Relaxed surfaces of MgBe4Se5 (I-4)

Miller indices refer to the conventional cell with roughly a = 8.4 Å, c = 5.3 Å. A slab's termination, or an adsorbate's site, needn't be the most stable one. Unless it was free, the lattice is the bulk crystal's, which may come from another functional.

A (120) slab (24 Be, 6 Mg and 30 Se atoms), relaxed in r2SCAN:
60
Lattice="5.3434 0 0 0 18.7568 0 0 0 24.0248" pbc="T T F"
Se 3.677 0.111 7.017
Se 4.15 10.976 7.145
Se 4.193 15.277 7.19
Se 3.956 7.434 7.343
Se 3.998 3.764 7.36
Mg 2.98 13.132 7.58
Be 2.955 16.956 7.722
Be 2.905 1.963 7.804
Be 2.985 9.289 7.814
Be 2.948 5.596 7.853
Mg 5.223 0.017 9.034
Se 1.162 5.648 9.076
Be 5.303 7.536 9.121
Be 5.239 11.183 9.077
Be 5.265 15.031 9.135
Be 5.287 3.768 9.19
Se 1.292 9.357 9.205
Se 1.096 13.112 9.244
Se 1.393 16.749 9.22
Se 1.367 2.043 9.308
Se 3.789 11.28 10.844
Be 2.637 9.361 11.049
Be 2.569 13.184 10.999
Se 3.939 15.013 11.009
Se 4.089 3.597 11.129
Se 4.128 7.667 11.069
Be 2.587 16.854 11.123
Be 2.614 1.883 11.199
Mg 2.612 5.643 11.165
Se 3.811 18.745 11.191
Be 5.286 14.998 12.826
Se 1.139 16.893 12.834
Be 5.259 0.027 12.902
Mg 5.284 11.239 12.86
Se 1.418 13.284 12.896
Se 1.267 1.868 13.016
Be 5.241 3.697 13.026
Be 5.308 7.52 12.976
Se 1.456 9.215 12.956
Se 1.118 5.601 13.181
Se 4.038 14.838 14.717
Se 4.065 0.132 14.805
Se 3.768 3.769 14.78
Se 3.964 7.525 14.82
Be 2.615 13.113 14.835
Be 2.593 1.85 14.89
Be 2.567 5.698 14.948
Be 2.631 9.346 14.904
Se 3.834 11.233 14.948
Mg 2.551 16.864 14.991
Be 0.313 7.592 16.211
Be 0.276 11.286 16.172
Be 0.233 14.918 16.221
Be 0.284 18.682 16.303
Mg 0.308 3.749 16.445
Se 1.284 9.447 16.681
Se 1.326 13.118 16.665
Se 1.522 1.604 16.835
Se 1.478 5.905 16.88
Se 1.005 16.77 17.007

A (312) slab (24 Be, 6 Mg and 30 Se atoms), relaxed in r2SCAN with the first 20 atoms held:
60
Lattice="6.5053 0 0 2.1164 15.3515 0 0 0 24.1134" pbc="T T F"
Se 5.496 3.893 10.925
Be 1.085 3.129 11.117
Be 5.436 6.132 11.145
Se 3.253 6.697 11.106
Mg 3.214 9.222 11.124
Be 7.509 12.295 11.083
Se 5.369 13.06 11.124
Se 7.338 10.064 11.16
Be 5.33 15.332 11.152
Se 1.157 0.883 11.306
Se 2.204 13.114 12.807
Be 0.028 0.003 13.027
Se 4.35 0.567 12.988
Mg 4.311 3.092 13.007
Se 1.93 3.935 13.042
Be 2.101 6.165 12.966
Se 6.466 6.93 13.007
Be 6.427 9.202 13.034
Be 4.299 12.351 13
Se 4.37 10.104 13.189
Se 1.309 0.828 7.024
Se 5.426 3.486 7.22
Se 2.916 6.968 7.291
Se 7.47 9.967 7.338
Se 5.395 13.077 7.384
Mg 5.154 5.926 7.639
Be 0.906 2.813 7.763
Be 2.858 9.06 7.795
Be 5.16 15.196 7.81
Be 7.248 12.046 7.866
Se 4.373 10.025 9.017
Mg 0.087 0.05 9.117
Be 4.337 3.076 9.13
Se 2.185 3.855 9.22
Be 2.132 6.152 9.214
Be 6.475 9.251 9.209
Be 4.351 12.27 9.196
Se 2.171 12.879 9.243
Se 4.198 0.837 9.337
Se 6.558 7.011 9.411
Se 3.293 6.996 14.713
Be 3.234 0.027 14.895
Se 1.088 0.802 14.852
Be 5.391 6.239 14.947
Se 7.561 9.824 14.886
Se 5.196 13.159 14.875
Be 1.062 3.07 14.986
Be 3.247 9.248 14.951
Mg 7.588 12.353 14.996
Se 5.49 3.947 15.118
Be 4.094 2.806 16.326
Be 6.063 9.074 16.29
Be 8.416 15.204 16.316
Be 3.967 12.186 16.361
Mg 1.852 5.981 16.501
Se 4.348 0.703 16.718
Se 4.204 10.065 16.815
Se 2.159 3.538 16.868
Se 6.123 7.028 16.902
Se 2.232 13.216 17.097

A (130) slab (32 Be, 8 Mg and 40 Se atoms), relaxed in r2SCAN with the first 26 atoms held:
80
Lattice="10.6867 0 0 2.6717 13.263 0 0 0 24.9304" pbc="T T F"
Be 2.657 12.782 10.867
Be 8 12.782 10.867
Se 1.336 1.326 11.139
Se 6.679 1.326 11.139
Be 5.329 3.134 11.411
Be 10.672 3.134 11.411
Se 1.181 5 11.829
Se 6.525 5 11.829
Be 5.358 6.903 11.984
Be 10.701 6.903 11.984
Se 6.834 8.594 12.16
Se 12.177 8.594 12.16
Mg 5.343 10.61 12.465
Mg 10.687 10.61 12.465
Se 6.834 12.626 12.771
Se 12.177 12.626 12.771
Be 2.686 1.055 12.947
Be 8.03 1.055 12.947
Se 3.853 2.958 13.102
Se 9.196 2.958 13.102
Be 2.657 4.824 13.52
Be 8 4.824 13.52
Se 4.008 6.632 13.792
Se 9.351 6.632 13.792
Be 2.657 8.439 14.063
Be 8 8.439 14.063
Se 1.456 2.072 7.347
Mg 9.674 1.543 7.449
Se 7.054 1.908 7.371
Se 6.493 5.658 7.647
Se 1.209 5.748 7.706
Be 5.875 3.615 8.051
Be 11.192 3.8 8.169
Se 6.714 9.269 8.451
Se 12.061 9.297 8.45
Be 5.663 7.394 8.642
Be 11.02 7.431 8.691
Se 6.651 12.931 9.05
Se 11.915 12.909 9.128
Be 2.649 1.436 9.243
Be 5.674 11.04 9.198
Be 10.935 10.967 9.181
Be 7.836 1.399 9.328
Se 4.203 3.213 9.45
Se 9.504 3.318 9.54
Mg 2.701 5.251 9.724
Mg 7.941 5.317 9.694
Se 4.114 7.303 10.14
Se 9.447 7.301 10.151
Be 2.681 9.037 10.269
Be 7.993 9.016 10.264
Se 3.864 10.926 10.424
Se 9.193 10.908 10.44
Se 3.856 10.293 14.506
Se 9.203 10.314 14.493
Be 2.675 12.187 14.664
Be 8 12.201 14.663
Se 1.433 0.649 14.788
Se 6.785 0.662 14.783
Mg 10.62 2.64 15.232
Mg 5.365 2.707 15.211
Se 1.493 4.64 15.394
Se 6.875 4.74 15.477
Be 10.493 6.588 15.611
Be 5.321 6.51 15.684
Be 5.669 10.152 15.721
Se 11.914 8.331 15.809
Be 10.942 10.286 15.761
Se 6.652 8.272 15.877
Be 3.014 0.501 16.241
Be 8.326 0.592 16.289
Se 6.719 11.903 16.466
Se 12.056 11.975 16.494
Be 3.176 4.146 16.765
Be 8.549 4.354 16.877
Se 3.88 2.197 17.225
Se 9.169 2.313 17.284
Mg 1.666 6.415 17.469
Se 4.132 5.876 17.582
Se 9.725 6.06 17.563
